Relaxed point defects in LaInSe2 (R-3m)

Each is one defect in a periodic cell, named by the atoms that it adds and removes. Nearby atoms may have rearranged, and its site needn't be the most stable one. Unless it was free, the lattice is the bulk crystal's, which may come from another functional.

In in place of one Se atom (In13La12Se23, charge +2, atomic moments summing to 0.4 μB), loosely relaxed in r2SCAN+rVV10:
48
Lattice="-8.7121 2.515 -7.6072 -2.178 -8.8024 -7.6072 -10.8901 1.2575 7.6072" pbc="T T T"
In -10.976 -3.912 -11.812
In -10.772 -6.216 -9.961
Se -13.024 -2.601 -9.358
Se -6.531 -6.232 -9.294
Se -8.668 -2.537 -9.293
La -10.882 -1.274 -7.689
La -17.423 -4.989 -7.631
La -13.114 -5.008 -7.536
La -8.615 -4.97 -7.507
Se -13.06 0.006 -6.079
Se -8.694 -7.545 -5.993
Se -4.332 -7.538 -5.978
Se -10.885 -3.76 -5.991
Se -15.221 -3.709 -5.994
Se -8.694 0.012 -5.97
Se -19.627 -3.782 -5.942
Se -6.495 -3.751 -5.876
In -6.7 1.25 -4.2
In -6.54 -6.366 -3.839
In -10.864 -6.271 -3.807
In -8.785 -2.485 -3.837
In -13.066 -2.416 -3.799
In -15.166 1.216 -3.809
In -15.233 -6.2 -3.71
In -17.386 -2.491 -3.714
In -4.396 -2.542 -3.706
In -11.092 1.148 -3.617
Se -6.587 -1.169 -1.761
Se -13.054 -4.999 -1.681
Se -8.726 -5.039 -1.705
Se -2.167 -1.252 -1.721
Se -17.386 2.513 -1.683
Se -15.157 -1.201 -1.549
Se -11.007 -1.189 -1.506
Se -13.074 2.385 -1.509
La -6.509 -3.748 -0.126
La -4.368 0.013 -0.085
La -15.243 -3.774 -0.022
La -10.854 -3.791 -0.027
La -17.43 0.009 -0.022
La -8.711 -0.058 0.077
La -13.09 -0.008 0.267
Se -8.65 -2.53 1.616
Se -10.817 1.296 1.682
Se -13.039 -2.785 1.863
Se -15.468 1.417 1.867
In -10.805 -1.294 3.907
La -10.9 1.243 7.512

In in place of one Se atom (In13La12Se23, charge -2, atomic moments summing to 0.5 μB), loosely relaxed in r2SCAN+rVV10:
48
Lattice="-8.7121 2.515 -7.6072 -2.178 -8.8024 -7.6072 -10.8901 1.2575 7.6072" pbc="T T T"
In -10.903 -3.685 -11.032
In -10.904 -6.264 -9.573
Se -6.521 -6.301 -9.267
Se -13.088 -2.52 -9.234
Se -8.694 -2.498 -9.239
La -17.448 -5.029 -7.637
La -13.058 -5.036 -7.594
La -8.705 -5.026 -7.6
La -10.887 -1.25 -7.602
La -8.714 2.509 -7.553
Se -13.144 -0.053 -6.053
Se -4.371 -7.512 -5.999
Se -19.576 -3.757 -5.99
Se -15.288 -3.763 -5.951
Se -6.462 -3.746 -5.977
Se -8.703 -0.028 -5.982
Se -8.673 -7.55 -5.914
Se -10.874 -3.748 -5.919
In -15.342 -6.337 -3.862
In -6.444 -6.321 -3.883
In -17.483 -2.545 -3.921
In -4.3 -2.518 -3.91
In -13.031 -2.435 -3.865
In -8.7 -2.443 -3.878
In -15.174 1.257 -3.86
In -10.921 -6.31 -3.769
In -10.918 1.275 -3.469
In -6.519 1.245 -3.408
Se -13.062 -5.07 -1.692
Se -8.749 -5.055 -1.734
Se -15.276 -1.263 -1.745
Se -10.826 -1.304 -1.71
Se -2.173 -1.256 -1.667
Se -17.455 2.534 -1.686
Se -13.083 2.595 -1.709
Se -6.543 -1.265 -1.642
La -13.042 0.029 -0.156
La -15.223 -3.772 -0.057
La -6.574 -3.798 -0.072
La -10.9 -3.791 -0.038
La -17.414 0.022 -0.03
La -8.71 0.007 0.018
La -4.344 -0.009 0.014
Se -13.058 -2.414 1.493
Se -15.161 1.227 1.543
Se -8.722 -2.567 1.657
Se -10.937 1.221 1.652
In -11.009 -1.352 3.741
